Relaxed structures from a DFT study of the reaction PH3(g) → PH2* + H* (dissociative adsorption) at the two atoms of one dimer (bare Si and bare Si) on clean Si(001)-2×1, with one Ge atom in the nearest like top site that isn't bonded to the site

They can include metastable forms and reference structures, such as a clean host or a free molecule. Learned potentials proposed many of the starting structures, and made any amorphous part.

A slab (GeH35PSi111), relaxed in r2SCAN+rVV10 with the first 64 atoms held:
148
Lattice="15.3748 0 0 0 15.3748 0 0 0 25" pbc="T T F"
H 1.922 0.789 6
H 5.766 0.789 6
H 9.609 0.789 6
H 13.453 0.789 6
H 1.922 3.055 6
H 5.766 3.055 6
H 9.609 3.055 6
H 13.453 3.055 6
H 1.922 4.633 6
H 5.766 4.633 6
H 9.609 4.633 6
H 13.453 4.633 6
H 1.922 6.899 6
H 5.766 6.899 6
H 9.609 6.899 6
H 13.453 6.899 6
H 1.922 8.476 6
H 5.766 8.476 6
H 9.609 8.476 6
H 13.453 8.476 6
H 1.922 10.742 6
H 5.766 10.742 6
H 9.609 10.742 6
H 13.453 10.742 6
H 1.922 12.32 6
H 5.766 12.32 6
H 9.609 12.32 6
H 13.453 12.32 6
H 1.922 14.586 6
H 5.766 14.586 6
H 9.609 14.586 6
H 13.453 14.586 6
Si 1.922 1.922 6.968
Si 5.766 1.922 6.968
Si 9.609 1.922 6.968
Si 13.453 1.922 6.968
Si 1.922 5.766 6.968
Si 5.766 5.766 6.968
Si 9.609 5.766 6.968
Si 13.453 5.766 6.968
Si 1.922 9.609 6.968
Si 5.766 9.609 6.968
Si 9.609 9.609 6.968
Si 13.453 9.609 6.968
Si 1.922 13.453 6.968
Si 5.766 13.453 6.968
Si 9.609 13.453 6.968
Si 13.453 13.453 6.968
Si 0 1.922 8.327
Si 3.844 1.922 8.327
Si 7.687 1.922 8.327
Si 11.531 1.922 8.327
Si 0 5.766 8.327
Si 3.844 5.766 8.327
Si 7.687 5.766 8.327
Si 11.531 5.766 8.327
Si 0 9.609 8.327
Si 3.844 9.609 8.327
Si 7.687 9.609 8.327
Si 11.531 9.609 8.327
Si 0 13.453 8.327
Si 3.844 13.453 8.327
Si 7.687 13.453 8.327
Si 11.531 13.453 8.327
Si 3.909 0 9.682
Si 11.588 0 9.685
Si 15.358 -0.001 9.685
Si 3.865 3.844 9.685
Si 7.624 3.844 9.68
Si 11.547 3.844 9.683
Si 15.312 3.844 9.679
Si 3.909 7.688 9.682
Si 7.67 7.689 9.685
Si 11.588 7.687 9.685
Si 15.358 7.688 9.685
Si 3.862 11.531 9.685
Si 7.626 11.531 9.683
Si 11.546 11.531 9.686
Si 15.31 11.531 9.682
Si 7.67 15.373 9.685
Si 1.954 0 10.94
Si 1.893 3.843 10.934
Si 9.579 3.844 10.937
Si 1.954 7.687 10.941
Si 1.891 11.531 10.939
Si 9.58 11.531 10.945
Si 9.632 0.005 10.95
Si 9.632 7.683 10.95
Si 5.794 0.001 11.141
Si 5.742 3.843 11.143
Si 13.428 3.843 11.135
Si 5.795 7.686 11.141
Si 13.48 7.691 11.138
Si 5.739 11.531 11.142
Si 13.424 11.531 11.142
Si 13.48 15.371 11.138
Si 1.925 1.925 12.265
Si 9.607 1.927 12.266
Si 1.925 5.762 12.264
Si 9.607 5.76 12.265
Si 1.925 9.609 12.268
Si 9.61 9.61 12.274
Si 1.925 13.453 12.268
Si 9.61 13.453 12.273
Si 13.451 1.92 12.539
Si 13.452 5.767 12.539
Si 5.773 9.608 12.549
Si 5.781 1.921 12.55
Si 5.781 5.766 12.551
Si 13.452 9.611 12.552
Si 5.772 13.453 12.55
Si 13.452 13.451 12.553
Si 3.745 1.817 13.798
Si 11.409 1.833 13.759
Si 0.104 2.026 13.792
Si 7.805 2.032 13.813
Si 0.104 5.66 13.792
Si 7.805 5.654 13.813
Si 3.745 5.871 13.798
Si 11.409 5.855 13.759
Si 3.744 9.502 13.801
Si 11.427 9.505 13.811
Si 0.108 9.717 13.803
Si 7.796 9.719 13.812
Si 0.108 13.342 13.803
Si 7.796 13.343 13.811
Si 3.743 13.561 13.801
Si 11.426 13.559 13.81
Si 8.684 0.002 14.514
Si 2.864 3.844 14.544
Si 0.994 7.687 14.53
Si 8.684 7.684 14.514
Si 2.863 11.531 14.538
Si 10.534 11.532 14.548
Si 0.995 15.373 14.529
Si 10.716 3.844 14.78
Si 10.906 0.021 15.233
Si 10.906 7.667 15.232
Si 3.217 0.003 15.257
Si 0.624 3.843 15.254
Si 3.216 7.685 15.256
Si 0.638 11.53 15.262
Si 8.309 11.531 15.271
Ge 8.292 3.843 15.431
H 13.289 3.845 16.62
P 11.879 3.845 16.75
H 11.654 2.748 17.602
H 11.654 4.943 17.601

A slab (GeH35PSi111), relaxed in r2SCAN+rVV10 with the first 64 atoms held:
148
Lattice="15.3748 0 0 0 15.3748 0 0 0 25" pbc="T T F"
H 1.922 0.789 6
H 5.766 0.789 6
H 9.609 0.789 6
H 13.453 0.789 6
H 1.922 3.055 6
H 5.766 3.055 6
H 9.609 3.055 6
H 13.453 3.055 6
H 1.922 4.633 6
H 5.766 4.633 6
H 9.609 4.633 6
H 13.453 4.633 6
H 1.922 6.899 6
H 5.766 6.899 6
H 9.609 6.899 6
H 13.453 6.899 6
H 1.922 8.476 6
H 5.766 8.476 6
H 9.609 8.476 6
H 13.453 8.476 6
H 1.922 10.742 6
H 5.766 10.742 6
H 9.609 10.742 6
H 13.453 10.742 6
H 1.922 12.32 6
H 5.766 12.32 6
H 9.609 12.32 6
H 13.453 12.32 6
H 1.922 14.586 6
H 5.766 14.586 6
H 9.609 14.586 6
H 13.453 14.586 6
Si 1.922 1.922 6.968
Si 5.766 1.922 6.968
Si 9.609 1.922 6.968
Si 13.453 1.922 6.968
Si 1.922 5.766 6.968
Si 5.766 5.766 6.968
Si 9.609 5.766 6.968
Si 13.453 5.766 6.968
Si 1.922 9.609 6.968
Si 5.766 9.609 6.968
Si 9.609 9.609 6.968
Si 13.453 9.609 6.968
Si 1.922 13.453 6.968
Si 5.766 13.453 6.968
Si 9.609 13.453 6.968
Si 13.453 13.453 6.968
Si 0 1.922 8.327
Si 3.844 1.922 8.327
Si 7.687 1.922 8.327
Si 11.531 1.922 8.327
Si 0 5.766 8.327
Si 3.844 5.766 8.327
Si 7.687 5.766 8.327
Si 11.531 5.766 8.327
Si 0 9.609 8.327
Si 3.844 9.609 8.327
Si 7.687 9.609 8.327
Si 11.531 9.609 8.327
Si 0 13.453 8.327
Si 3.844 13.453 8.327
Si 7.687 13.453 8.327
Si 11.531 13.453 8.327
Si 3.901 -0.001 9.682
Si 7.673 0.002 9.689
Si 11.594 0.001 9.687
Si 15.357 0.001 9.683
Si 3.861 3.844 9.684
Si 7.622 3.844 9.681
Si 11.551 3.844 9.685
Si 15.317 3.844 9.682
Si 3.901 7.688 9.682
Si 7.673 7.686 9.689
Si 11.594 7.686 9.687
Si 15.357 7.686 9.683
Si 3.857 11.531 9.682
Si 7.622 11.531 9.678
Si 11.551 11.531 9.684
Si 15.31 11.531 9.679
Si 1.945 0.001 10.943
Si 1.896 3.844 10.944
Si 9.579 3.844 10.935
Si 1.945 7.687 10.943
Si 1.888 11.531 10.937
Si 9.578 11.53 10.932
Si 9.642 0.007 10.955
Si 9.642 7.68 10.954
Si 5.79 0 11.136
Si 5.736 3.844 11.141
Si 13.431 3.843 11.139
Si 5.79 7.687 11.136
Si 13.484 7.691 11.143
Si 5.737 11.531 11.134
Si 13.427 11.53 11.142
Si 13.484 15.37 11.143
Si 1.926 1.923 12.27
Si 9.605 1.937 12.281
Si 1.925 5.765 12.269
Si 9.605 5.751 12.281
Si 1.919 9.607 12.258
Si 9.609 9.614 12.267
Si 9.608 13.446 12.267
Si 1.919 13.456 12.257
Si 5.764 1.919 12.545
Si 13.467 1.921 12.545
Si 5.764 5.768 12.545
Si 13.467 5.766 12.545
Si 5.76 9.611 12.54
Si 5.761 13.451 12.541
Si 13.469 9.613 12.554
Si 13.469 13.448 12.555
Si 3.742 1.814 13.806
Si 11.442 1.831 13.798
Si 0.116 2.026 13.807
Si 7.78 2.027 13.809
Si 0.116 5.66 13.807
Si 7.781 5.658 13.809
Si 3.742 5.875 13.805
Si 11.442 5.86 13.798
Si 3.716 9.519 13.758
Si 11.43 9.51 13.8
Si 0.122 9.734 13.813
Si 7.786 9.72 13.795
Si 0.122 13.327 13.813
Si 7.786 13.34 13.796
Si 3.716 13.543 13.757
Si 11.43 13.552 13.799
Si 8.666 -0.001 14.514
Si 2.855 3.844 14.54
Si 0.998 7.698 14.523
Si 8.667 7.686 14.514
Si 0.998 15.362 14.522
Si 10.569 3.845 14.563
Si 10.541 11.531 14.553
Si 2.981 11.531 14.757
Si 10.888 0.004 15.231
Si 3.222 7.708 15.234
Si 10.888 7.684 15.235
Si 3.222 15.354 15.233
Si 0.633 3.843 15.264
Si 0.625 11.53 15.321
Si 8.302 11.53 15.265
Ge 8.27 3.843 15.41
H 5.475 11.535 16.695
P 4.063 11.53 16.776
H 3.809 10.428 17.612
H 3.804 12.624 17.622

A slab (GeH35PSi111), relaxed in r2SCAN+rVV10 with the first 64 atoms held:
148
Lattice="15.3748 0 0 0 15.3748 0 0 0 25" pbc="T T F"
H 1.922 0.789 6
H 5.766 0.789 6
H 9.609 0.789 6
H 13.453 0.789 6
H 1.922 3.055 6
H 5.766 3.055 6
H 9.609 3.055 6
H 13.453 3.055 6
H 1.922 4.633 6
H 5.766 4.633 6
H 9.609 4.633 6
H 13.453 4.633 6
H 1.922 6.899 6
H 5.766 6.899 6
H 9.609 6.899 6
H 13.453 6.899 6
H 1.922 8.476 6
H 5.766 8.476 6
H 9.609 8.476 6
H 13.453 8.476 6
H 1.922 10.742 6
H 5.766 10.742 6
H 9.609 10.742 6
H 13.453 10.742 6
H 1.922 12.32 6
H 5.766 12.32 6
H 9.609 12.32 6
H 13.453 12.32 6
H 1.922 14.586 6
H 5.766 14.586 6
H 9.609 14.586 6
H 13.453 14.586 6
Si 1.922 1.922 6.968
Si 5.766 1.922 6.968
Si 9.609 1.922 6.968
Si 13.453 1.922 6.968
Si 1.922 5.766 6.968
Si 5.766 5.766 6.968
Si 9.609 5.766 6.968
Si 13.453 5.766 6.968
Si 1.922 9.609 6.968
Si 5.766 9.609 6.968
Si 9.609 9.609 6.968
Si 13.453 9.609 6.968
Si 1.922 13.453 6.968
Si 5.766 13.453 6.968
Si 9.609 13.453 6.968
Si 13.453 13.453 6.968
Si 0 1.922 8.327
Si 3.844 1.922 8.327
Si 7.687 1.922 8.327
Si 11.531 1.922 8.327
Si 0 5.766 8.327
Si 3.844 5.766 8.327
Si 7.687 5.766 8.327
Si 11.531 5.766 8.327
Si 0 9.609 8.327
Si 3.844 9.609 8.327
Si 7.687 9.609 8.327
Si 11.531 9.609 8.327
Si 0 13.453 8.327
Si 3.844 13.453 8.327
Si 7.687 13.453 8.327
Si 11.531 13.453 8.327
Si 3.905 -0.001 9.682
Si 7.67 0.002 9.693
Si 11.588 0.001 9.683
Si 15.359 0 9.69
Si 3.875 3.842 9.685
Si 7.635 3.842 9.685
Si 11.553 3.842 9.684
Si 15.326 3.843 9.681
Si 3.892 7.688 9.681
Si 7.656 7.686 9.681
Si 11.578 7.687 9.678
Si 15.345 7.688 9.677
Si 3.874 11.533 9.685
Si 7.636 11.533 9.686
Si 11.551 11.532 9.686
Si 15.323 11.532 9.682
Si 1.955 0 10.95
Si 1.911 3.838 10.941
Si 9.589 3.842 10.948
Si 1.932 7.688 10.937
Si 9.623 7.683 10.937
Si 1.909 11.537 10.941
Si 9.64 0.011 10.954
Si 9.588 11.534 10.955
Si 5.784 -0.001 11.147
Si 13.474 -0.001 11.14
Si 5.75 3.843 11.148
Si 13.436 3.841 11.131
Si 5.771 7.687 11.136
Si 13.463 7.688 11.127
Si 5.749 11.53 11.147
Si 13.433 11.533 11.135
Si 1.916 1.922 12.278
Si 9.599 1.932 12.29
Si 1.861 5.764 12.258
Si 9.534 5.763 12.258
Si 1.86 9.611 12.258
Si 9.541 9.602 12.259
Si 1.914 13.453 12.279
Si 9.605 13.461 12.276
Si 13.443 1.923 12.544
Si 5.81 5.771 12.548
Si 13.482 5.765 12.529
Si 5.806 9.603 12.549
Si 13.479 9.608 12.534
Si 13.439 13.453 12.549
Si 5.76 1.919 12.557
Si 5.757 13.452 12.559
Si 11.421 5.761 13.714
Si 11.417 9.592 13.72
Si 3.731 1.81 13.823
Si 11.428 1.818 13.819
Si 0.088 2.026 13.801
Si 7.779 2.019 13.821
Si 0.115 5.755 13.819
Si 3.752 5.762 13.759
Si 7.814 5.804 13.84
Si 0.115 9.619 13.82
Si 3.748 9.613 13.76
Si 7.816 9.561 13.84
Si 0.087 13.348 13.803
Si 7.785 13.355 13.81
Si 3.728 13.565 13.824
Si 11.417 13.572 13.815
Si 0.964 -0.001 14.541
Si 8.68 0.002 14.535
Si 2.759 3.802 14.535
Si 2.68 7.686 14.532
Si 2.756 11.573 14.537
Si 10.48 11.566 14.534
Si 10.475 3.804 14.552
Si 10.509 7.674 14.771
Si 0.551 3.871 15.229
Si 0.478 7.687 15.183
Si 0.548 11.502 15.232
Si 8.274 11.487 15.183
Si 3.187 0.001 15.267
Si 10.905 0.006 15.274
Si 8.179 7.681 15.274
Ge 8.208 3.889 15.357
H 13.071 7.677 16.671
P 11.658 7.68 16.76
H 11.407 6.594 17.62
H 11.41 8.78 17.603
